Relaxed structures: Fm-3m ZrN(100) on R-3c AlF3(10-14)

6 cells of ZrN(100) on 2 of AlF3(10-14), with [001] along [1-210]; the film is strained by +4.7% and +0.8% in the plane and −0.7% along its normal. The learned potential PET-MAD placed the film on the substrate, for up to three pairs of terminations. DFT then relaxed up to 6 Å on each side of the interface, with the rest of the substrate held and the rest of the film rigid, and the same atoms of each slab alone.

The interface (32 Al, 96 F, 36 N and 36 Zr atoms), relaxed in r2SCAN+rVV10:
200
Lattice="4.7951 0 0 0 13.851 0 0 0 48" pbc="T T F"
F 1.798 1.222 7.03
F 2.829 4.644 6.967
F 1.798 8.148 7.03
F 2.829 11.57 6.967
Al 2.395 4.487 8.539
Al 2.395 11.413 8.539
Al 2.382 1.036 8.554
Al 2.382 7.962 8.554
F 2.905 2.762 8.671
F 1.914 6.228 8.675
F 2.905 9.688 8.671
F 1.914 13.153 8.675
F 3.902 0.614 9.404
F 0.896 4.067 9.405
F 3.902 7.539 9.404
F 0.896 10.992 9.405
F 1.41 1.339 10.011
F 3.389 4.794 9.985
F 1.41 8.264 10.011
F 3.389 11.719 9.985
Al 4.785 0.865 10.973
F 4.296 2.599 11.003
Al 0.007 4.33 10.968
F 0.505 6.067 10.991
Al 4.785 7.79 10.973
F 4.296 9.525 11.003
Al 0.007 11.255 10.968
F 0.505 12.992 10.991
F 3.327 0.437 11.935
F 1.463 3.915 11.943
F 3.327 7.362 11.935
F 1.463 10.84 11.943
F 0.936 1.125 12.486
F 3.845 4.593 12.477
F 0.936 8.051 12.486
F 3.845 11.519 12.477
Al 2.398 0.713 13.464
F 2.882 2.445 13.464
Al 2.398 4.176 13.464
F 1.913 5.907 13.464
Al 2.398 7.639 13.464
F 2.882 9.37 13.464
Al 2.398 11.101 13.464
F 1.913 12.833 13.464
F 3.839 0.306 14.459
F 0.957 3.769 14.459
F 3.839 7.232 14.459
F 0.957 10.695 14.459
F 1.441 0.977 14.963
F 3.354 4.44 14.963
F 1.441 7.903 14.963
F 3.354 11.366 14.963
Al 0 0.571 15.959
F 4.311 2.302 15.959
Al 0 4.033 15.959
F 0.484 5.765 15.959
Al 0 7.496 15.959
F 4.311 9.227 15.959
Al 0 10.959 15.959
F 0.484 12.69 15.959
F 3.354 0.164 16.954
F 1.441 3.627 16.954
F 3.354 7.089 16.954
F 1.441 10.552 16.954
F 0.957 0.835 17.458
F 3.839 4.298 17.458
F 0.957 7.76 17.458
F 3.839 11.223 17.458
Al 2.398 0.428 18.453
F 2.882 2.159 18.453
Al 2.398 3.891 18.453
F 1.913 5.622 18.453
Al 2.398 7.354 18.453
F 2.882 9.085 18.453
Al 2.398 10.816 18.453
F 1.913 12.548 18.453
F 3.839 0.021 19.448
F 0.957 3.484 19.448
F 3.839 6.947 19.448
F 0.957 10.409 19.448
F 1.441 0.692 19.952
F 3.354 4.155 19.952
F 1.441 7.618 19.952
F 3.354 11.08 19.952
Al 0 0.285 20.947
F 4.311 2.017 20.947
Al 0 3.748 20.947
F 0.484 5.479 20.947
Al 0 7.211 20.947
F 4.311 8.942 20.947
Al 0 10.674 20.947
F 0.484 12.405 20.947
F 1.418 3.33 21.95
F 3.338 6.794 21.94
F 1.445 10.242 21.957
F 3.399 13.754 21.994
F 1.01 0.576 22.406
F 3.827 4.038 22.448
F 3.849 10.912 22.445
F 0.917 7.484 22.481
Al 2.366 3.611 23.408
F 1.855 5.351 23.407
Al 2.371 7.082 23.424
F 1.937 12.262 23.385
Al 2.411 0.14 23.494
F 2.903 1.919 23.468
F 2.902 8.772 23.46
Al 2.42 10.545 23.477
F 3.796 6.613 24.444
F 0.961 3.241 24.52
F 1.038 10.08 24.492
F 3.787 13.561 24.568
F 1.368 0.503 24.856
F 3.265 3.985 24.913
F 3.446 10.825 24.935
F 1.478 7.284 25.035
F 0.935 12.147 25.737
Al 4.62 3.458 25.842
F 4.325 1.731 25.933
Al 4.739 7.005 25.852
F 4.383 8.738 25.942
F 0.472 5.2 26.044
Al 0.089 10.598 26.019
Al 0.097 13.717 26.08
F 1.29 9.989 27.168
F 1.243 0.541 27.277
F 3.79 6.829 27.253
F 3.918 3.596 27.381
Zr 3.766 12.207 29.317
Zr 1.415 0.663 29.413
N 3.768 0.681 29.421
N 1.402 2.974 29.416
N 1.381 7.558 29.377
Zr 1.406 9.883 29.38
N 3.771 9.86 29.385
N 1.454 12.194 29.434
Zr 3.777 2.955 29.494
N 3.775 5.269 29.549
Zr 3.776 7.563 29.456
Zr 1.392 5.263 29.563
N 1.396 0.64 31.608
N 3.787 2.952 31.641
N 3.785 7.589 31.611
N 1.393 9.896 31.581
N 3.801 12.192 31.563
Zr 3.789 0.613 31.689
Zr 1.393 2.938 31.709
N 1.388 5.271 31.654
Zr 3.785 5.275 31.731
Zr 1.387 7.603 31.692
Zr 3.789 9.92 31.67
Zr 1.396 12.19 31.671
Zr 1.391 0.653 33.937
N 3.789 0.653 33.937
N 1.391 2.961 33.937
Zr 3.789 2.961 33.937
Zr 1.391 5.27 33.937
N 3.789 5.27 33.937
N 1.391 7.578 33.937
Zr 3.789 7.578 33.937
Zr 1.391 9.887 33.937
N 3.789 9.887 33.937
N 1.391 12.195 33.937
Zr 3.789 12.195 33.937
N 1.391 0.653 36.21
Zr 3.789 0.653 36.21
Zr 1.391 2.961 36.21
N 3.789 2.961 36.21
N 1.391 5.27 36.21
Zr 3.789 5.27 36.21
Zr 1.391 7.578 36.21
N 3.789 7.578 36.21
N 1.391 9.887 36.21
Zr 3.789 9.887 36.21
Zr 1.391 12.195 36.21
N 3.789 12.195 36.21
Zr 1.392 0.652 38.469
N 3.789 0.651 38.505
N 1.392 2.96 38.505
Zr 3.789 2.961 38.469
Zr 1.392 5.269 38.469
N 3.789 5.268 38.505
N 1.392 7.577 38.505
Zr 3.789 7.578 38.469
Zr 1.392 9.886 38.469
N 3.789 9.885 38.505
N 1.392 12.194 38.505
Zr 3.789 12.195 38.469
Zr 3.789 0.652 40.635
Zr 1.391 2.961 40.635
Zr 3.789 5.269 40.635
Zr 1.391 7.578 40.635
Zr 3.789 9.886 40.635
Zr 1.391 12.194 40.635
N 1.392 0.652 40.809
N 3.79 2.96 40.809
N 1.392 5.269 40.809
N 3.79 7.577 40.809
N 1.392 9.886 40.809
N 3.79 12.194 40.809

The strained slab of Fm-3m ZrN(100) alone (36 N and 36 Zr atoms), relaxed in r2SCAN+rVV10:
72
Lattice="4.7951 0 0 0 13.851 0 0 0 25.6" pbc="T T F"
N 1.188 0.534 7.099
N 3.585 2.843 7.099
N 1.189 5.151 7.099
N 3.586 7.46 7.099
N 1.187 9.768 7.099
N 3.587 12.077 7.099
Zr 3.586 0.534 7.254
Zr 1.189 2.843 7.254
Zr 3.585 5.152 7.254
Zr 1.189 7.46 7.254
Zr 3.587 9.768 7.254
Zr 1.187 12.077 7.254
Zr 1.188 0.535 9.426
N 3.586 0.535 9.379
N 1.189 2.843 9.379
Zr 3.586 2.843 9.426
Zr 1.188 5.152 9.426
N 3.586 5.152 9.379
N 1.188 7.46 9.379
Zr 3.586 7.46 9.426
Zr 1.189 9.769 9.426
N 3.586 9.769 9.379
N 1.188 12.077 9.379
Zr 3.586 12.077 9.426
N 1.189 0.535 11.664
Zr 3.587 0.535 11.664
Zr 1.189 2.843 11.664
N 3.587 2.843 11.664
N 1.189 5.152 11.664
Zr 3.587 5.152 11.664
Zr 1.189 7.46 11.664
N 3.587 7.46 11.664
N 1.189 9.769 11.664
Zr 3.587 9.769 11.664
Zr 1.189 12.077 11.664
N 3.587 12.077 11.664
Zr 1.189 0.535 13.937
N 3.587 0.535 13.937
N 1.189 2.843 13.937
Zr 3.587 2.843 13.937
Zr 1.189 5.152 13.937
N 3.587 5.152 13.937
N 1.189 7.46 13.937
Zr 3.587 7.46 13.937
Zr 1.189 9.769 13.937
N 3.587 9.769 13.937
N 1.189 12.077 13.937
Zr 3.587 12.077 13.937
N 1.189 0.533 16.232
Zr 3.587 0.534 16.196
Zr 1.19 2.843 16.196
N 3.587 2.842 16.232
N 1.189 5.15 16.232
Zr 3.587 5.152 16.196
Zr 1.19 7.46 16.196
N 3.587 7.459 16.232
N 1.189 9.767 16.232
Zr 3.587 9.768 16.196
Zr 1.19 12.077 16.196
N 3.587 12.076 16.232
Zr 1.189 0.534 18.362
Zr 3.586 2.843 18.362
Zr 1.189 5.151 18.362
Zr 3.586 7.46 18.362
Zr 1.189 9.768 18.362
Zr 3.586 12.077 18.362
N 3.588 0.534 18.536
N 1.19 2.843 18.536
N 3.588 5.151 18.536
N 1.19 7.46 18.536
N 3.588 9.768 18.536
N 1.19 12.077 18.536

The interface (32 Al, 96 F, 36 N and 36 Zr atoms), relaxed in r2SCAN+rVV10:
200
Lattice="4.7951 0 0 0 13.851 0 0 0 48" pbc="T T F"
F 2.07 1.108 6.931
F 2.07 8.033 6.931
F 3.202 4.782 7.168
F 3.202 11.707 7.168
Al 2.38 1 8.542
Al 2.38 7.926 8.542
Al 2.411 4.502 8.599
Al 2.411 11.427 8.599
F 2.834 2.754 8.662
F 1.82 6.205 8.682
F 2.834 9.68 8.662
F 1.82 13.13 8.682
F 3.875 0.606 9.437
F 0.88 4.073 9.436
F 3.875 7.532 9.437
F 0.88 10.998 9.436
F 1.381 1.327 9.989
F 1.381 8.252 9.989
F 3.361 4.785 10.068
F 3.361 11.711 10.068
Al 4.777 0.862 11.002
F 4.283 2.594 11.02
Al 0.012 4.321 11.012
F 0.49 6.06 11.034
Al 4.777 7.787 11.002
F 4.283 9.52 11.02
Al 0.012 11.247 11.012
F 0.49 12.986 11.034
F 3.314 0.455 11.969
F 1.481 3.909 11.97
F 3.314 7.38 11.969
F 1.481 10.834 11.97
F 0.957 1.135 12.499
F 3.853 4.587 12.525
F 0.957 8.061 12.499
F 3.853 11.512 12.525
Al 2.398 0.713 13.505
F 2.882 2.445 13.505
Al 2.398 4.176 13.505
F 1.913 5.907 13.505
Al 2.398 7.639 13.505
F 2.882 9.37 13.505
Al 2.398 11.101 13.505
F 1.913 12.833 13.505
F 3.839 0.306 14.5
F 0.957 3.769 14.5
F 3.839 7.232 14.5
F 0.957 10.695 14.5
F 1.441 0.977 15.004
F 3.354 4.44 15.004
F 1.441 7.903 15.004
F 3.354 11.366 15.004
Al 0 0.571 15.999
F 4.311 2.302 15.999
Al 0 4.033 15.999
F 0.484 5.765 15.999
Al 0 7.496 15.999
F 4.311 9.227 15.999
Al 0 10.959 15.999
F 0.484 12.69 15.999
F 3.354 0.164 16.995
F 1.441 3.627 16.995
F 3.354 7.089 16.995
F 1.441 10.552 16.995
F 0.957 0.835 17.499
F 3.839 4.298 17.499
F 0.957 7.76 17.499
F 3.839 11.223 17.499
Al 2.398 0.428 18.494
F 2.882 2.159 18.494
Al 2.398 3.891 18.494
F 1.913 5.622 18.494
Al 2.398 7.354 18.494
F 2.882 9.085 18.494
Al 2.398 10.816 18.494
F 1.913 12.548 18.494
F 3.839 0.021 19.489
F 0.957 3.484 19.489
F 3.839 6.947 19.489
F 0.957 10.409 19.489
F 1.441 0.692 19.993
F 3.354 4.155 19.993
F 1.441 7.618 19.993
F 3.354 11.08 19.993
Al 0 0.285 20.988
F 4.311 2.017 20.988
Al 0 3.748 20.988
F 0.484 5.479 20.988
Al 0 7.211 20.988
F 4.311 8.942 20.988
Al 0 10.674 20.988
F 0.484 12.405 20.988
F 1.444 3.322 22
F 3.392 6.825 22.022
F 1.419 10.249 21.987
F 3.334 13.722 21.976
F 0.919 0.566 22.521
F 3.854 3.992 22.489
F 1.004 7.493 22.453
F 3.821 10.965 22.486
F 1.932 5.337 23.432
Al 2.363 10.537 23.445
F 1.854 12.278 23.449
Al 2.371 0.157 23.463
F 2.899 1.847 23.5
Al 2.423 3.621 23.517
Al 2.412 7.063 23.529
F 2.898 8.845 23.502
F 1.044 3.153 24.535
F 3.798 13.534 24.48
F 3.774 6.623 24.619
F 0.96 10.184 24.565
F 1.372 7.407 24.898
F 3.268 10.913 24.947
F 3.445 3.907 24.977
F 1.468 0.349 25.071
F 0.932 5.222 25.784
Al 4.732 0.079 25.893
Al 4.615 10.384 25.884
F 4.385 1.813 25.979
F 4.317 8.657 25.987
Al 0.088 3.673 26.059
Al 0.092 6.792 26.125
F 0.477 12.124 26.07
F 1.285 3.068 27.211
F 1.235 7.471 27.324
F 3.785 13.757 27.295
F 3.909 10.514 27.423
N 1.368 0.633 29.422
N 3.758 2.935 29.431
Zr 1.393 2.958 29.425
Zr 3.753 5.282 29.364
Zr 3.763 0.638 29.5
N 1.441 5.27 29.48
Zr 1.402 7.59 29.46
N 3.755 7.607 29.466
N 1.389 9.9 29.459
Zr 3.764 9.881 29.54
Zr 1.379 12.189 29.608
N 3.761 12.195 29.592
N 1.379 2.972 31.627
N 3.787 5.268 31.609
Zr 1.374 0.678 31.737
N 3.772 0.664 31.657
Zr 3.775 2.995 31.716
Zr 1.382 5.265 31.717
Zr 3.776 7.54 31.735
N 1.382 7.566 31.654
N 3.774 9.879 31.687
N 1.374 12.197 31.699
Zr 1.38 9.865 31.755
Zr 3.772 12.202 31.776
N 1.378 0.654 33.982
Zr 3.776 0.654 33.982
Zr 1.378 2.962 33.982
N 3.776 2.962 33.982
N 1.378 5.271 33.982
Zr 3.776 5.271 33.982
Zr 1.378 7.579 33.982
N 3.776 7.579 33.982
N 1.378 9.888 33.982
Zr 3.776 9.888 33.982
Zr 1.378 12.196 33.982
N 3.776 12.196 33.982
Zr 1.378 0.654 36.255
N 3.776 0.654 36.255
N 1.378 2.962 36.255
Zr 3.776 2.962 36.255
Zr 1.378 5.271 36.255
N 3.776 5.271 36.255
N 1.378 7.579 36.255
Zr 3.776 7.579 36.255
Zr 1.378 9.888 36.255
N 3.776 9.888 36.255
N 1.378 12.196 36.255
Zr 3.776 12.196 36.255
Zr 3.776 0.653 38.514
Zr 1.379 2.962 38.514
Zr 3.776 5.271 38.514
Zr 1.379 7.579 38.514
Zr 3.776 9.887 38.514
Zr 1.379 12.196 38.514
N 1.378 0.652 38.55
N 3.776 2.961 38.55
N 1.378 5.269 38.55
N 3.776 7.578 38.55
N 1.378 9.886 38.55
N 3.776 12.195 38.55
Zr 1.378 0.653 40.68
Zr 3.775 2.962 40.68
Zr 1.378 5.27 40.68
Zr 3.775 7.579 40.68
Zr 1.378 9.887 40.68
Zr 3.775 12.196 40.68
N 3.777 0.653 40.854
N 1.379 2.962 40.854
N 3.777 5.27 40.854
N 1.379 7.579 40.854
N 3.777 9.887 40.854
N 1.379 12.196 40.854

The interface (32 Al, 96 F, 36 N and 36 Zr atoms), relaxed in r2SCAN+rVV10:
200
Lattice="4.7951 0 0 0 13.851 0 0 0 48" pbc="T T F"
F 1.64 1.26 7.03
F 3.118 4.708 7.01
F 1.64 8.185 7.03
F 3.118 11.633 7.01
Al 2.352 1.037 8.499
Al 2.439 4.495 8.495
Al 2.352 7.962 8.499
Al 2.439 11.421 8.495
F 2.897 2.757 8.599
F 1.907 6.22 8.597
F 2.897 9.682 8.599
F 1.907 13.146 8.597
F 3.873 0.62 9.358
F 0.923 4.078 9.358
F 3.873 7.545 9.358
F 0.923 11.003 9.358
F 1.403 1.332 9.967
F 3.395 4.795 9.958
F 1.403 8.257 9.967
F 3.395 11.721 9.958
Al 4.773 0.869 10.925
F 4.292 2.608 10.946
Al 0.021 4.331 10.923
F 0.5 6.071 10.945
Al 4.773 7.795 10.925
F 4.292 9.534 10.946
Al 0.021 11.257 10.923
F 0.5 12.996 10.945
F 3.322 0.449 11.89
F 1.47 3.911 11.892
F 3.322 7.375 11.89
F 1.47 10.837 11.892
F 0.932 1.129 12.442
F 3.861 4.591 12.44
F 0.932 8.054 12.442
F 3.861 11.517 12.44
Al 2.398 0.713 13.419
F 2.882 2.445 13.419
Al 2.398 4.176 13.419
F 1.913 5.907 13.419
Al 2.398 7.639 13.419
F 2.882 9.37 13.419
Al 2.398 11.101 13.419
F 1.913 12.833 13.419
F 3.839 0.306 14.414
F 0.957 3.769 14.414
F 3.839 7.232 14.414
F 0.957 10.695 14.414
F 1.441 0.977 14.918
F 3.354 4.44 14.918
F 1.441 7.903 14.918
F 3.354 11.366 14.918
Al 0 0.571 15.913
F 4.311 2.302 15.913
Al 0 4.033 15.913
F 0.484 5.765 15.913
Al 0 7.496 15.913
F 4.311 9.227 15.913
Al 0 10.959 15.913
F 0.484 12.69 15.913
F 3.354 0.164 16.909
F 1.441 3.627 16.909
F 3.354 7.089 16.909
F 1.441 10.552 16.909
F 0.957 0.835 17.413
F 3.839 4.298 17.413
F 0.957 7.76 17.413
F 3.839 11.223 17.413
Al 2.398 0.428 18.408
F 2.882 2.159 18.408
Al 2.398 3.891 18.408
F 1.913 5.622 18.408
Al 2.398 7.354 18.408
F 2.882 9.085 18.408
Al 2.398 10.816 18.408
F 1.913 12.548 18.408
F 3.839 0.021 19.403
F 0.957 3.484 19.403
F 3.839 6.947 19.403
F 0.957 10.409 19.403
F 1.441 0.692 19.907
F 3.354 4.155 19.907
F 1.441 7.618 19.907
F 3.354 11.08 19.907
Al 0 0.285 20.902
F 4.311 2.017 20.902
Al 0 3.748 20.902
F 0.484 5.479 20.902
Al 0 7.211 20.902
F 4.311 8.942 20.902
Al 0 10.674 20.902
F 0.484 12.405 20.902
F 1.394 3.323 21.933
F 3.331 6.803 21.897
F 1.427 10.249 21.915
F 3.421 13.746 21.968
F 1.029 0.55 22.394
F 3.805 4.049 22.363
F 0.9 7.492 22.437
F 3.821 10.914 22.375
F 1.828 5.361 23.334
F 2.916 1.936 23.43
Al 2.378 3.632 23.365
Al 2.344 7.075 23.385
F 2.858 8.764 23.422
Al 2.391 10.542 23.414
F 1.941 12.277 23.389
Al 2.48 0.143 23.48
F 3.77 6.591 24.395
F 1.02 10.064 24.455
F 1.059 3.346 24.576
F 3.858 13.593 24.581
F 3.377 4.085 24.773
F 3.428 10.799 24.812
F 1.522 0.506 24.913
F 1.407 7.232 25.005
F 4.417 1.802 25.738
Al 4.604 3.508 25.829
Al 4.66 6.972 25.842
F 0.731 12.109 25.783
F 4.269 8.686 25.857
Al 4.793 10.497 25.933
Al 0.266 0.022 26.117
F 0.437 5.205 26.201
F 3.502 6.753 27.092
F 1.146 9.855 27.112
F 3.597 3.492 27.214
F 3.699 11.164 27.173
Zr 0.945 0.313 29.166
N 0.947 2.657 29.237
N 0.947 7.24 29.22
Zr 3.333 11.853 29.234
N 3.259 0.333 29.267
Zr 3.317 2.646 29.298
Zr 3.338 7.239 29.315
N 3.34 9.509 29.336
Zr 0.98 9.55 29.296
N 0.986 11.864 29.307
Zr 0.944 4.956 29.409
N 3.316 4.969 29.394
N 0.928 0.317 31.442
N 3.343 11.867 31.428
Zr 3.328 0.314 31.526
Zr 0.937 2.592 31.542
N 3.329 2.627 31.458
N 0.936 4.934 31.503
N 3.34 7.253 31.478
N 0.949 9.572 31.472
Zr 0.949 11.891 31.535
Zr 3.332 4.937 31.58
Zr 0.944 7.27 31.558
Zr 3.346 9.566 31.557
Zr 0.938 0.325 33.793
N 3.336 0.325 33.793
N 0.938 2.633 33.793
Zr 3.336 2.633 33.793
Zr 0.938 4.942 33.793
N 3.336 4.942 33.793
N 0.938 7.25 33.793
Zr 3.336 7.25 33.793
Zr 0.938 9.559 33.793
N 3.336 9.559 33.793
N 0.938 11.867 33.793
Zr 3.336 11.867 33.793
N 0.938 0.325 36.066
Zr 3.336 0.325 36.066
Zr 0.938 2.633 36.066
N 3.336 2.633 36.066
N 0.938 4.942 36.066
Zr 3.336 4.942 36.066
Zr 0.938 7.25 36.066
N 3.336 7.25 36.066
N 0.938 9.559 36.066
Zr 3.336 9.559 36.066
Zr 0.938 11.867 36.066
N 3.336 11.867 36.066
Zr 0.939 0.324 38.325
Zr 3.337 2.633 38.325
Zr 0.939 4.941 38.325
Zr 3.337 7.25 38.325
Zr 0.939 9.558 38.325
Zr 3.337 11.867 38.325
N 3.336 0.323 38.361
N 0.939 2.632 38.361
N 3.336 4.94 38.361
N 0.939 7.249 38.361
N 3.336 9.557 38.361
N 0.939 11.866 38.361
Zr 3.336 0.324 40.491
Zr 0.938 2.633 40.491
Zr 3.336 4.941 40.491
Zr 0.938 7.25 40.491
Zr 3.336 9.558 40.491
Zr 0.938 11.867 40.491
N 0.939 0.324 40.665
N 3.337 2.632 40.665
N 0.939 4.941 40.665
N 3.337 7.249 40.665
N 0.939 9.558 40.665
N 3.337 11.866 40.665
